Relaxed structures from a DFT study of an O vacancy near the interface of amorphous SiO2 on amorphous InGaZnO4 (model 2)

They can include metastable forms and reference structures, such as a clean host or a free molecule. Learned potentials proposed many of the starting structures, and made any amorphous part.

A periodic cell (Ga40In40O299Si70Zn40, charge +2), relaxed in HSE06:
489
Lattice="11 11 0 -11 11 0 0 0 26.7144" pbc="T T T"
In -2.682 5.659 0.009
O -6.286 14.165 -0.001
In -2.72 16.673 0.016
O 1.326 17.949 0.034
O -7.499 9.12 0.062
In -0.021 9.062 0.089
O 6.952 12.379 0.133
In -0.024 20.163 0.094
O 3.551 9.101 0.154
Zn -2.033 12.123 0.217
Zn 8.988 12.192 0.195
O -4.077 12.408 0.191
O -3.795 3.877 0.514
Zn -0.332 14.431 0.525
Zn -0.303 3.546 0.634
O -3.814 14.91 0.588
O -4.291 6.849 0.706
O 6.692 6.872 0.731
O -4.185 9.412 0.901
O 6.848 9.444 0.918
Zn -5.149 11.046 0.895
O -1.275 10.573 1.046
O 9.723 10.614 0.999
Zn 5.868 11.079 0.956
Ga -8.47 10.567 1.087
Ga 2.536 10.567 1.121
Zn 2.69 7.614 1.238
Zn 2.764 18.655 1.223
O -1.219 7.908 1.388
O -1.11 18.912 1.377
Zn 2.344 13.622 1.645
Zn 0.019 17.346 1.641
Zn 2.318 2.609 1.733
O 3.989 6.299 1.742
O -1.513 13.4 1.729
O 4.008 17.313 1.724
O -1.51 2.426 1.761
O 1.478 9.215 1.842
O -6.784 11.024 1.78
O 4.221 11.063 1.83
O 1.49 20.175 1.779
O 0.954 15.154 1.86
O 0.98 4.105 2.047
O -1.959 5.344 2.042
O -1.879 16.401 1.986
O -9.389 11.884 2.135
O 1.626 11.923 2.158
Zn -0.269 6.564 2.319
In 8.557 9.248 2.268
In -2.508 9.27 2.304
Zn -0.438 11.785 2.438
Zn -0.485 0.804 2.452
In -3.113 3.446 2.592
In -5.21 6.666 2.589
In 5.764 6.679 2.606
In -3.05 14.491 2.606
O 1.506 6.867 2.951
O -7.524 14.356 3.034
O 3.394 14.373 3.024
O 1.419 17.783 2.963
In 2.86 5.306 3.2
In 2.9 16.346 3.225
O 7.479 7.705 3.419
Ga -6.451 10.217 3.438
O 6.577 13.069 3.416
O -3.505 7.644 3.465
Ga 4.543 10.304 3.508
O 8.914 10.846 3.546
O -4.325 13.089 3.475
O -2.081 10.859 3.619
O -4.136 16.136 3.639
Ga 1.549 19.539 3.611
O -4.228 5.087 3.659
Ga 1.66 8.618 3.656
O -7.523 8.743 3.698
O -4.642 10.18 3.692
In 0.218 14.673 3.714
Ga -2.335 17.144 3.696
Ga -2.472 5.981 3.803
O 3.561 8.771 3.766
O 6.338 10.245 3.806
In 0.108 3.645 3.864
Zn -6.179 13.371 3.92
Zn 4.759 13.431 4.02
Zn -9.097 11.78 4.178
O 0.115 12.715 4.231
O 0.182 1.665 4.254
Zn 1.891 11.88 4.303
O -1.696 15.153 4.276
O -1.832 4.07 4.387
O -0.897 6.691 4.42
O -7.151 11.611 4.441
Ga -3.643 11.652 4.445
Ga 7.344 11.713 4.441
O 4.463 17.285 4.433
O 4.467 6.235 4.465
O 0.944 10.044 4.635
O 3.847 11.652 4.562
O 0.903 20.996 4.592
O -1.066 17.932 4.693
O 1.616 4.671 5.08
Zn -4.127 8.678 5.106
Zn 6.914 8.723 5.095
Zn 10.076 11.103 5.137
O 1.525 15.692 5.111
Zn -0.916 11.167 5.191
Ga -5.156 16.153 5.286
Ga 5.749 16.152 5.343
Ga -7.311 7.722 5.443
Ga 3.745 7.717 5.493
O 1.813 7.8 5.563
O -6.272 14.599 5.621
O 4.546 14.694 5.58
O 1.776 18.805 5.566
O 8.627 12.362 5.655
O -2.404 12.413 5.815
O -5.999 9.017 5.914
O 5.077 8.998 5.999
Ga 2.865 3.653 6.07
In 0.258 6.38 6.127
O -2.714 9.562 6.108
O -4.818 11.803 6.107
Ga 2.761 14.659 6.136
O -4.382 6.737 6.172
O 6.636 6.656 6.192
O 8.296 9.566 6.152
In -1.813 14.357 6.197
In 0.233 17.391 6.161
O 6.182 11.978 6.298
O -8.555 12.852 6.272
O 2.243 12.885 6.252
In -1.978 3.266 6.403
O -3.961 4.233 6.431
In -6.729 11.027 6.431
O -3.813 15.153 6.399
Ga 1.126 9.515 6.472
Ga 1.081 20.486 6.456
In 4.359 11.039 6.558
O -10.978 11.004 6.884
O 0.002 10.988 6.933
Zn -4.809 13.588 6.855
O -1.453 5.339 7.128
O 3.965 6.753 7.123
O 3.919 17.739 7.06
O -1.444 16.292 7.17
Ga 0.909 1.53 7.312
O -0.074 3.072 7.325
Ga -3.276 5.805 7.347
O -8.315 9.931 7.285
O 2.721 9.9 7.302
Zn -3.202 11.326 7.306
Zn 7.889 11.381 7.298
Zn 6.186 13.69 7.346
O -0.116 8.333 7.432
Ga 0.849 12.526 7.444
Ga -3.266 16.739 7.369
Zn -5.487 7.788 7.491
Zn 5.607 7.758 7.524
O -0.287 13.973 7.548
O -0.13 19.353 7.498
Ga -1.937 8.824 7.561
Ga -1.968 19.78 7.598
O 3.01 4.143 7.829
O 2.819 15.13 7.901
O 8.061 13.299 8.131
O 1.083 6.101 8.164
O 1.06 17.124 8.236
Ga 2.948 5.966 8.379
O -2.814 7.425 8.375
O -6.492 11.797 8.445
Ga 2.962 16.95 8.385
O -2.836 18.331 8.381
Zn -0.03 4.533 8.631
O 4.403 11.645 8.636
O -3.73 13.069 8.569
Zn -7.642 13.419 8.652
Zn -0.096 15.573 8.69
O -2.612 10.12 8.762
O 8.389 10.086 8.796
Zn 3.334 13.527 8.901
O -5.577 8.928 8.971
O -9.27 12.45 8.98
O -3.789 5.244 9.092
O 5.422 8.724 9.109
O 1.63 12.516 9.106
O 5.432 14.066 9.09
O -4.008 16.19 9.101
Ga 0.658 7.861 9.232
In 3.569 9.731 9.224
In -7.501 9.782 9.179
Ga 0.629 18.835 9.293
O 2.561 7.773 9.614
O 2.563 18.796 9.63
Ga -2.382 2.704 9.816
Ga -2.271 6.173 9.829
Ga -2.476 13.755 9.84
O 4.171 16.784 9.825
Ga -2.374 17.219 9.899
O -0.981 1.532 9.964
O 3.901 5.619 10.023
O 0.486 9.622 9.996
Zn -1.183 10.613 10.013
Zn 9.862 10.593 10.017
In -5.224 12.367 10.031
O -1.095 12.568 10.027
Ga 5.659 15.677 9.957
O -1.628 15.437 10.125
Ga -5.429 15.728 10.126
O 0.522 20.583 10.087
O -1.454 4.385 10.157
O -0.678 7.1 10.209
In -3.922 8.94 10.209
O -6.461 14.118 10.161
In 7.046 9.058 10.301
O -0.757 18.122 10.265
Ga 0.714 2.055 10.352
In 5.234 12.378 10.511
Ga 0.615 13.073 10.505
O 1.223 3.849 10.626
O 3.653 13.708 10.883
O 0.961 14.881 10.863
O -7.57 10.678 11.021
O 3.454 10.576 11.115
Ga 3.632 18.132 11.146
Ga 2.991 4.166 11.24
O -3.126 7.149 11.155
O -4.848 10.678 11.189
O 7.47 13.143 11.16
O -3.581 13.237 11.243
O -3.225 18.194 11.228
Ga 3.524 7.181 11.272
O 6.097 10.676 11.303
O -2.3 9.773 11.491
O 8.747 9.788 11.515
O -5.698 7.879 11.734
In 1.491 10.183 11.726
Ga 2.676 14.983 11.676
In -9.456 10.163 11.811
O 5.999 15.757 11.775
O 0.869 1.145 11.889
Zn -0.327 4.66 11.906
O -5.103 15.839 11.909
O 5.133 7.893 11.989
O 0.816 12.163 12.072
Zn -0.406 15.731 12.059
In -1.357 7.978 12.223
O 2.957 16.762 12.243
O 2.82 5.74 12.312
In -1.41 19.014 12.324
O 2.531 8.335 12.386
O -8.227 8.433 12.407
In -6.44 9.71 12.506
In -3.363 11.406 12.476
In 7.609 11.393 12.503
In -4.355 6.471 12.736
Zn 7.033 14.401 12.708
O 3.144 3.22 12.802
O -0.271 6.322 12.811
Zn -4.104 14.438 12.82
In 4.234 9.661 12.899
O -0.201 17.429 12.854
In -4.404 17.529 12.882
O 0.141 9.222 13.207
Zn 1.41 6.974 13.285
Zn 1.434 18.256 13.309
O 6.153 12.84 13.405
O 2.485 14.534 13.443
O 0.303 20.156 13.379
O -0.356 3.402 13.55
O -4.784 12.807 13.513
In 1.447 2.133 13.577
O -2.729 4.538 13.639
O -0.7 14.43 13.624
O -2.927 15.717 13.693
O -2.882 7.584 13.768
O 2.312 10.57 13.81
O -8.999 11.055 13.931
O -2.065 11.683 13.94
In 0.94 13.096 13.897
O -2.853 18.539 13.929
O -5.408 10.437 14.088
In 3.405 4.848 14.185
O 8.474 10.858 14.182
O 5.43 10.555 14.252
In 3.409 16.159 14.287
O -5.724 6.251 14.391
Si 1.02 9.854 14.442
O 5.173 6.138 14.452
Si -1.582 3.851 14.575
Si 0.939 21.057 14.623
Si -5.382 11.928 14.728
Si 5.517 12.091 14.714
Si -1.816 15.036 14.676
O 2.175 6.336 15.081
O 0.124 11.047 15.098
O 4.052 12.677 15.098
O 2.209 17.65 15.097
O 2.165 3.234 15.184
Si -1.51 10.934 15.223
O -6.841 12.451 15.21
O -2.266 2.547 15.28
Si -2.765 8.016 15.326
O -2.017 9.424 15.348
O 10.812 10.921 15.356
O 3.901 8.227 15.518
Si 9.243 10.532 15.518
Si -2.944 18.808 15.536
O 1.3 8.735 15.558
O -2.658 13.979 15.591
Si -5.649 7.223 15.727
Si 5.159 7.216 15.693
O -6.853 8.294 15.661
O 1.567 13.511 15.741
O 1.624 20.103 15.717
O 6.474 8.116 15.761
O -0.995 15.922 15.79
O -1.043 4.726 15.855
O -4.287 8.028 15.88
O -1.899 19.966 15.896
Si 2.43 7.67 15.979
O -4.426 12.041 16.029
O 6.444 12.436 16.001
Si -7.654 13.552 16.04
Si 3.099 13.467 16.113
Si 2.619 18.906 16.065
O -6.658 14.871 16.209
O 3.794 15.04 16.161
O -1.919 7.079 16.292
Si 7.957 12.758 16.468
O -1.879 11.686 16.593
Si -3.078 12.758 16.565
O -2.663 17.619 16.588
O 8.709 11.373 16.775
O -5.922 6.205 16.945
Si -1.545 5.712 17.041
O 4.893 6.326 17.009
Si -1.523 16.625 17.16
O -8.255 12.941 17.359
Si 4.61 15.749 17.432
Si -6.12 15.79 17.465
O 2.407 7.525 17.565
O 3.172 12.933 17.619
O 2.59 18.619 17.635
O -2.849 5.143 17.817
O 5.869 14.877 17.842
O 8.029 13.537 17.875
O -4.652 15.373 17.855
O -3.29 13.215 18.094
O -0.429 17.41 18.063
O -0.462 6.067 18.188
O -2.128 15.568 18.217
O 0.561 0.812 18.369
Si -3.628 3.879 18.445
O 0.778 11.751 18.393
Si -3.415 14.716 18.647
O 3.864 4.556 18.678
Si -9.164 12.799 18.664
O 3.613 15.867 18.664
Si 2.062 12.718 18.769
Si 2.553 7.828 19.143
O 1.283 3.212 19.2
O -1.109 9.754 19.241
Si 2.61 18.971 19.211
O 1.469 14.128 19.276
O -1.154 20.754 19.3
O 3.005 9.341 19.462
O -7.97 9.499 19.486
Si -0.115 11.023 19.547
Si 10.78 11.062 19.581
Si -0.166 6.497 19.728
O -8.146 12.134 19.732
Si -0.111 17.606 19.656
O 3.659 6.889 19.823
O 1.136 7.441 19.789
O 1.16 18.586 19.777
O 2.956 11.981 19.902
O 3.665 18.073 20.022
O -3.643 3.891 20.056
Si 3.832 5.325 20.115
O -3.652 14.727 20.23
Si 3.795 16.48 20.16
O -1.042 12.113 20.329
O -1.316 7.415 20.42
Si -8.434 10.715 20.448
O 9.847 12.125 20.385
O 0.165 16.159 20.352
Si 2.591 10.525 20.492
O -1.27 18.417 20.465
Si 1.212 3.963 20.635
O 0.08 5.119 20.561
Si -1.699 8.979 20.582
O 0.992 10.473 20.606
O -10.028 10.601 20.593
Si 1.275 15.003 20.62
Si -1.694 19.968 20.648
O 5.251 16.241 20.735
O -5.765 16.193 20.839
O -3.29 9.048 20.937
O 2.63 4.675 20.957
O 7.723 9.004 21.03
O 2.649 15.766 21.035
Si 6.512 15.452 21.323
Si -4.518 15.384 21.425
O 0.977 2.82 21.755
O -1.167 9.967 21.814
Si -1.588 11.578 21.765
Si 9.375 11.572 21.837
O 0.961 13.927 21.788
O 9.847 9.974 21.865
O 3.229 10.419 21.945
O -7.758 10.741 21.887
O -3.206 11.531 21.874
O 7.761 11.493 21.971
O -3.613 5.476 22.18
O -5.345 9.916 22.247
Si -3.749 10.011 22.187
O 5.923 14.247 22.226
O -3.632 16.444 22.222
Si 7.258 9.959 22.281
O -5.124 14.193 22.325
O 5.673 9.793 22.372
O -0.958 12.517 22.912
O -0.97 1.518 22.966
Si -6.59 10.628 22.969
Si 4.418 10.575 22.998
Si 0.455 2.269 23.17
Si 0.453 13.273 23.162
O 4.905 12.079 23.299
O -1.369 4.991 23.393
O -2.163 7.396 23.357
O -1.371 15.968 23.392
O -2.164 18.368 23.385
Si -2.732 5.875 23.468
O -6.088 12.052 23.537
Si -2.736 16.85 23.489
Si 5.339 13.598 23.561
O -3.175 9.704 23.684
Si -5.693 13.6 23.685
O 7.873 9.687 23.767
O -9.628 12.235 24.038
O 1.371 12.206 23.995
O 3.973 14.306 24.14
O 0.492 3.504 24.198
O -7.166 9.78 24.207
O -7.054 14.346 24.216
O 0.941 6.029 24.311
O 0.457 14.459 24.251
O 0.939 16.983 24.35
Si -2.135 8.657 24.37
O 3.896 9.936 24.378
Si -2.104 19.61 24.415
Si -0.216 4.908 24.49
Si -0.233 15.878 24.501
O 6.461 13.766 24.732
O -3.484 5.607 24.844
O 3.225 7.376 24.835
O -4.553 13.822 24.823
O -0.727 9.196 24.874
O -3.493 16.582 24.859
O 3.189 18.293 24.892
O -0.667 20.111 24.875
Si -7.013 8.639 25.319
Si 2.06 6.404 25.414
Si 4.015 8.689 25.384
O -5.43 8.327 25.456
O 5.6 8.351 25.473
Si 2.067 17.28 25.465
Si 1.182 12.229 25.616
Si 1.174 1.317 25.654
Si 3.443 3.54 25.732
Si 3.474 14.44 25.663
O -2.842 8.132 25.767
O -2.812 19.097 25.817
O 2.767 4.989 25.93
O 2.798 15.875 25.908
O -0.79 4.912 26.031
O -0.815 15.905 26.04
O -0.246 12.772 26.149
O -0.244 1.878 26.182
O 2.364 13.317 26.214
O 2.34 2.404 26.27
O 1.513 10.793 26.271
O -9.506 10.857 26.27
Si 6.347 13.826 26.347
Si -4.686 13.866 26.432
Si -4.253 8.2 26.526
O 1.315 7.175 26.622
Si 6.759 8.226 26.556
O 4.743 14.079 26.643

A periodic cell (Ga40In40O299Si70Zn40, charge +1, net moment 1 μB), relaxed in HSE06:
489
Lattice="11 11 0 -11 11 0 0 0 26.7144" pbc="T T T"
In -2.655 5.684 0.05
In -0.004 9.039 0.075
O -7.473 9.056 0.118
O 3.536 9.064 0.126
O -4.063 12.391 0.139
O 6.95 12.397 0.122
In -2.666 16.663 0.055
In -0.019 20.025 0.076
Zn -1.997 12.136 0.205
Zn 9.003 12.134 0.193
O -3.77 3.885 0.533
O -3.793 14.882 0.543
Zn -0.303 3.499 0.609
Zn -0.297 14.495 0.619
O -4.274 6.86 0.738
O 6.732 6.861 0.743
O -4.195 9.426 0.913
O 6.808 9.424 0.92
Zn -5.141 11.081 0.932
Zn 5.87 11.086 0.913
O -1.254 10.55 0.995
O 9.726 10.541 0.981
Ga -8.464 10.511 1.073
Ga 2.549 10.533 1.1
Zn 2.683 7.579 1.222
Zn 2.678 18.563 1.22
O -1.222 7.855 1.346
O -1.217 18.855 1.369
Zn 2.322 2.578 1.694
O 3.984 6.268 1.709
O -1.515 13.384 1.748
Zn 2.337 13.581 1.714
O 3.982 17.267 1.719
O -1.497 2.38 1.76
O 1.468 9.182 1.806
O -6.793 11.024 1.795
O 4.236 11.026 1.799
O 1.466 20.168 1.809
O 0.973 4.075 2.016
O 0.975 15.073 2.028
O -1.946 5.321 2.061
O -9.398 11.855 2.108
O -1.952 16.318 2.065
O 1.64 11.865 2.15
Zn -0.274 6.535 2.325
In -2.493 9.23 2.266
In 8.504 9.229 2.278
Zn -0.278 17.509 2.321
Zn -0.472 0.738 2.423
Zn -0.437 11.753 2.418
In -3.098 3.421 2.593
In -5.251 6.647 2.597
In 5.746 6.663 2.594
In -3.108 14.413 2.602
O 1.505 6.841 2.94
O 1.499 17.816 2.938
O -7.525 14.337 2.974
O 3.509 14.347 2.971
In 2.862 5.275 3.185
In 2.869 16.266 3.207
O -4.415 13.02 3.407
O 6.614 13.026 3.414
O -3.53 7.636 3.458
O 7.469 7.639 3.472
Ga -6.464 10.26 3.465
Ga 4.566 10.281 3.48
O -2.096 10.808 3.548
O 8.943 10.811 3.55
Ga 1.639 8.602 3.63
O -4.242 16.076 3.647
Ga 1.619 19.563 3.633
O -4.231 5.067 3.654
O 3.535 8.78 3.734
In 0.093 3.612 3.82
Ga -2.499 5.978 3.801
O -7.49 8.762 3.752
O -4.676 10.18 3.767
O 6.363 10.199 3.784
In 0.088 14.633 3.836
Ga -2.501 16.976 3.81
Zn -6.224 13.401 4.004
Zn 4.806 13.415 4.02
Zn -9.099 11.735 4.123
O 0.155 12.653 4.215
O 0.218 1.647 4.272
Zn 1.915 11.834 4.251
O -1.834 4.032 4.376
O 4.437 6.281 4.424
O -0.926 6.702 4.402
Ga -3.661 11.649 4.426
Ga 7.364 11.667 4.439
O -1.849 15.046 4.383
O 4.451 17.26 4.427
O -0.92 17.677 4.423
O -7.197 11.614 4.509
O 3.863 11.641 4.511
O 0.919 10.024 4.607
O 0.896 20.981 4.611
O 1.54 4.668 5.072
Zn -4.121 8.669 5.115
Zn 6.874 8.683 5.128
Zn -0.912 11.133 5.128
Zn 10.115 11.11 5.146
O 1.541 15.655 5.101
Ga 5.748 16.135 5.34
Ga -5.263 16.168 5.318
Ga -7.298 7.696 5.466
Ga 3.713 7.741 5.461
O 1.78 7.806 5.542
O -6.436 14.685 5.569
O 4.563 14.67 5.591
O 1.768 18.769 5.557
O -2.394 12.345 5.651
O 8.637 12.31 5.664
O -5.968 8.971 5.983
O 5.029 9.028 5.983
Ga 2.776 3.723 6.135
In 0.242 6.385 6.097
O -2.724 9.558 6.129
In 0.228 17.337 6.131
O -4.363 6.693 6.165
O 6.612 6.699 6.186
O 8.283 9.52 6.163
O -4.84 11.891 6.194
Ga 2.776 14.642 6.151
O 6.184 11.953 6.278
O 2.347 12.837 6.285
In -1.971 3.219 6.385
O -3.938 4.197 6.417
In -1.981 14.24 6.393
O -3.96 15.208 6.395
Ga 1.088 9.516 6.456
In -6.683 10.974 6.49
In 4.309 11.087 6.524
O -8.498 12.892 6.51
Ga 1.085 20.46 6.468
O -10.965 10.982 6.923
O -0.01 11.006 6.905
O 3.938 17.685 7.048
O -1.431 5.29 7.068
O 3.933 6.737 7.056
Zn -4.847 13.629 7.105
O -1.498 16.3 7.134
Ga -3.245 5.762 7.334
O -8.316 9.861 7.279
O 2.687 9.913 7.272
Zn 7.872 11.342 7.303
Zn -3.13 11.365 7.285
Zn 6.195 13.668 7.311
Ga 0.896 1.489 7.438
O -0.112 3.004 7.377
O -0.138 8.368 7.444
Ga 0.881 12.514 7.41
O -0.152 14.027 7.404
Ga -3.33 16.728 7.384
Zn -5.448 7.711 7.518
Zn 5.541 7.773 7.515
O -0.165 19.319 7.462
Ga -1.966 8.827 7.592
Ga -2 19.759 7.633
O 2.789 4.214 7.899
O 2.811 15.13 7.913
O -3.002 13.268 8.13
O 8.09 13.253 8.148
O 1.024 6.157 8.166
O 1.038 17.102 8.188
O -2.766 7.358 8.341
Ga 2.919 6.035 8.384
Zn -7.671 13.341 8.43
Ga 2.949 16.962 8.385
O -2.875 18.315 8.405
Zn -0.053 4.554 8.541
O -6.554 11.503 8.575
O 4.392 11.657 8.597
Zn -0.082 15.541 8.622
O -5.798 13.951 8.743
O -2.638 10.102 8.805
O 8.366 10.069 8.825
Zn 3.307 13.516 8.89
O 5.426 14.081 9.027
O -3.753 5.205 9.095
O -5.587 8.69 9.099
O 5.395 8.764 9.087
O -9.286 12.487 9.126
O 1.607 12.482 9.103
Ga 0.633 7.866 9.231
In -7.461 9.664 9.194
In 3.53 9.749 9.179
O -3.946 16.132 9.172
Ga 0.627 18.82 9.245
O 2.55 7.768 9.567
O 2.543 18.736 9.558
Ga -2.35 2.709 9.819
O 4.138 5.785 9.845
Ga -2.275 6.192 9.836
Ga -2.445 13.744 9.796
Ga -5.584 15.47 9.753
O 4.194 16.787 9.808
Ga 5.672 15.666 9.932
Ga -2.356 17.16 9.871
Zn 9.814 10.569 10.049
O -1.406 4.39 10.131
O 0.476 9.609 10.064
Zn -1.206 10.595 10.057
O -1.535 15.416 10.129
O 0.499 20.586 10.055
O -0.984 1.517 10.18
O -0.688 7.117 10.247
O -1.11 12.542 10.225
O -0.749 18.123 10.233
In -3.98 8.979 10.334
In -5.735 12.37 10.334
In 6.981 8.96 10.364
In 5.287 12.388 10.414
Ga 0.728 2.032 10.549
Ga 0.635 13.017 10.54
O 1.254 3.788 10.916
O 3.702 13.676 10.854
O 1.022 14.813 10.894
O -7.505 10.67 11.05
O 3.469 10.607 11.06
O 7.403 13.181 11.11
O -3.739 13.289 11.071
Ga 3.722 18.084 11.144
O -3.125 7.146 11.184
Ga 3.698 7.146 11.158
O -6.4 14.329 11.163
O -3.17 18.111 11.23
O -4.892 10.71 11.263
O 6.084 10.686 11.311
O 8.69 9.738 11.554
O -2.309 9.766 11.56
Ga 2.939 3.999 11.688
In -9.428 10.13 11.74
Ga 2.727 14.92 11.683
In 1.555 10.152 11.752
O 5.937 15.775 11.758
Zn -0.296 4.711 11.886
O -5.692 7.906 11.895
O 5.31 7.91 11.891
Zn -0.426 15.69 11.94
O 0.991 1.133 12.114
O 0.894 12.127 12.116
O -8.278 8.3 12.242
O 2.997 16.698 12.243
O 3.084 5.751 12.313
In -1.345 7.974 12.253
O 2.711 8.321 12.29
In -1.365 18.965 12.266
In -3.406 11.475 12.445
In 7.621 11.431 12.454
Zn -4.271 14.489 12.612
Zn 6.957 14.418 12.674
O -0.179 6.347 12.812
In -4.3 6.439 12.786
In -6.617 9.68 12.751
In 4.379 9.705 12.762
O -0.219 17.343 12.822
In -4.329 17.43 12.85
Zn 1.473 7.124 13.223
Zn 1.472 18.083 13.166
O 0.316 9.079 13.319
O 0.325 20.079 13.295
O 2.715 3.422 13.42
O -2.889 4.75 13.546
O -4.801 12.898 13.516
O 6.204 12.863 13.485
O 2.597 14.447 13.454
O -2.957 15.698 13.499
O -0.601 3.51 13.593
O -0.678 14.472 13.621
O -2.817 7.585 13.837
O -8.536 10.49 13.789
O 2.433 10.529 13.805
In 1.013 2.168 13.874
O -2.046 11.726 13.856
O 8.991 11.696 13.853
In 0.952 13.136 13.899
O -2.845 18.584 13.872
O -5.388 10.53 14.141
O 5.601 10.512 14.181
In 3.452 5.116 14.341
In 3.474 16.102 14.274
O -5.711 6.231 14.415
O 5.258 6.273 14.482
Si -9.845 9.874 14.48
Si 1.136 9.893 14.497
Si -1.779 4.118 14.569
Si -1.862 15.083 14.575
Si -5.383 12.024 14.761
Si 5.631 12.023 14.756
O -10.809 11.089 14.989
O 0.152 11.1 14.989
O 2.173 6.563 15.106
Si -1.487 10.995 15.145
O 2.187 17.54 15.057
Si 9.551 10.981 15.151
O -6.834 12.563 15.245
O 4.183 12.573 15.234
O -2.017 9.498 15.339
O -2.621 3.019 15.415
Si -2.818 8.114 15.364
O 9.017 9.483 15.353
Si -2.827 19.123 15.398
O -2.718 14.029 15.453
O -6.953 8.251 15.614
O 1.671 2.543 15.716
Si -5.686 7.247 15.712
O 4.032 8.284 15.697
O 1.656 13.471 15.735
O -1.196 16.036 15.727
O -1.115 5.037 15.75
Si 5.302 7.286 15.781
O -4.385 8.157 15.795
O 6.608 8.194 15.842
O 1.447 8.969 15.776
O 1.459 19.94 15.752
O 6.629 12.178 16.034
Si 2.54 18.789 16.046
Si 2.519 7.816 16.095
O -4.407 12.143 16.059
Si 3.179 13.43 16.141
O 3.895 4.015 16.191
Si -7.816 13.443 16.154
O 3.878 15.008 16.161
O -2.125 7.24 16.509
O -1.82 11.789 16.5
O 9.206 11.778 16.501
Si -3.026 12.853 16.509
Si 8.022 12.868 16.483
O -2.156 18.236 16.546
O -5.896 6.234 16.956
O 5.106 6.257 17.016
Si -1.581 5.844 17.081
Si -1.608 16.829 17.084
Si 4.667 15.757 17.428
Si 4.668 4.772 17.465
O 2.565 18.513 17.618
O 2.52 7.523 17.662
O -7.832 12.953 17.674
O 3.188 12.958 17.671
O 5.942 14.903 17.829
O -2.74 5.071 17.9
O -5.069 14.906 17.866
O -2.743 16.047 17.926
O -3.04 13.41 18.021
O 7.997 13.438 17.989
O -0.43 17.152 18.143
O -0.428 6.181 18.161
O 0.762 0.787 18.412
O 0.776 11.785 18.415
Si -3.585 3.842 18.503
Si -3.595 14.826 18.533
O 3.648 4.838 18.683
O 3.665 15.835 18.66
Si -8.97 12.77 18.798
Si 2.047 12.77 18.791
Si 2.572 7.92 19.229
Si 2.587 18.915 19.184
O -1.116 20.775 19.244
O 1.417 3.184 19.273
O -1.098 9.777 19.252
O 1.426 14.181 19.268
O -8.003 9.451 19.437
O 2.992 9.453 19.471
Si 10.87 11.048 19.56
Si -0.121 11.058 19.567
Si -0.143 6.547 19.721
Si -0.133 17.539 19.696
O 1.133 7.524 19.815
O 1.14 18.522 19.753
O 3.651 7.048 20.034
O -8.092 12.071 19.967
O 2.925 12.077 19.964
O 3.656 18.047 20.006
O -3.641 3.873 20.109
O -3.645 14.863 20.137
Si 3.793 5.459 20.18
Si 3.808 16.459 20.156
O -1.062 1.128 20.347
O -1.066 12.136 20.342
O -1.311 7.431 20.428
O -1.296 18.424 20.413
O 0.118 5.141 20.498
Si -8.427 10.592 20.515
Si 2.577 10.611 20.534
O 0.139 16.144 20.491
Si -1.693 8.997 20.59
O -10.023 10.502 20.621
O 0.98 10.534 20.644
Si -1.693 19.986 20.585
Si 1.257 3.994 20.664
Si 1.274 14.994 20.658
O 5.262 16.25 20.746
O -5.752 16.239 20.764
O 7.719 9.041 20.948
O -3.282 9.062 20.946
O 2.641 4.751 21.049
O 2.662 15.749 21.031
Si -4.51 15.442 21.378
Si 6.501 15.447 21.359
O 0.981 2.872 21.79
O -1.165 9.983 21.823
O 9.836 9.972 21.818
Si -1.592 11.592 21.784
Si 9.406 11.581 21.784
O 0.999 13.879 21.793
O -3.209 11.539 21.896
O 7.788 11.524 21.889
O -7.785 10.451 21.959
O 3.217 10.479 21.979
O -3.634 5.468 22.224
Si -3.731 10.011 22.213
Si 7.268 9.996 22.21
O 5.887 14.244 22.241
O -3.646 16.47 22.236
O -5.321 9.877 22.299
O 5.677 9.867 22.299
O -5.12 14.239 22.258
O -0.959 1.511 22.934
O -0.949 12.52 22.93
Si -6.578 10.594 22.996
Si 4.434 10.6 23.006
Si 0.455 2.266 23.179
Si 0.468 13.269 23.18
O -1.379 4.983 23.402
O -2.179 7.392 23.369
O -6.134 12.095 23.364
O 4.899 12.096 23.371
O -1.389 15.969 23.41
O -2.177 18.382 23.374
Si -2.738 5.871 23.501
Si -2.743 16.865 23.509
Si -5.698 13.617 23.608
Si 5.319 13.625 23.598
O -3.139 9.719 23.702
O 7.863 9.709 23.7
O -9.623 12.22 24.021
O 1.385 12.221 24.027
O 0.463 3.476 24.232
O -7.051 14.353 24.172
O 3.961 14.353 24.165
O 0.468 14.477 24.236
O 0.937 6 24.292
O 0.926 16.999 24.292
Si -2.123 8.649 24.386
O -7.071 9.894 24.353
O 3.941 9.9 24.363
Si -2.12 19.643 24.386
Si -0.227 4.892 24.501
Si -0.233 15.886 24.506
O 6.462 13.809 24.743
O 3.217 7.352 24.796
O -4.558 13.79 24.756
O 3.209 18.349 24.786
O -3.468 5.615 24.887
O -0.693 9.154 24.859
O -3.478 16.612 24.894
O -0.689 20.147 24.854
Si 2.061 6.378 25.39
Si -6.99 8.644 25.355
Si 4.017 8.649 25.365
Si 2.056 17.373 25.384
O -5.417 8.282 25.468
O 5.591 8.283 25.473
Si 1.195 1.271 25.643
Si 3.454 3.52 25.697
Si 1.208 12.277 25.651
Si 3.466 14.522 25.691
O -2.834 8.153 25.787
O -2.826 19.154 25.792
O 2.771 4.965 25.902
O 2.777 15.966 25.892
O -0.788 4.902 26.043
O -0.792 15.897 26.048
O -0.225 1.824 26.183
O 2.358 2.377 26.24
O -9.469 10.814 26.246
O -0.212 12.826 26.193
O 2.374 13.382 26.241
O 1.546 10.824 26.263
Si -4.666 13.851 26.373
Si 6.351 13.861 26.36
Si -4.249 8.204 26.547
O 1.318 7.148 26.597
Si 6.758 8.205 26.551
O 4.754 14.16 26.649
O 1.315 18.14 26.595
O -6.265 14.15 26.66
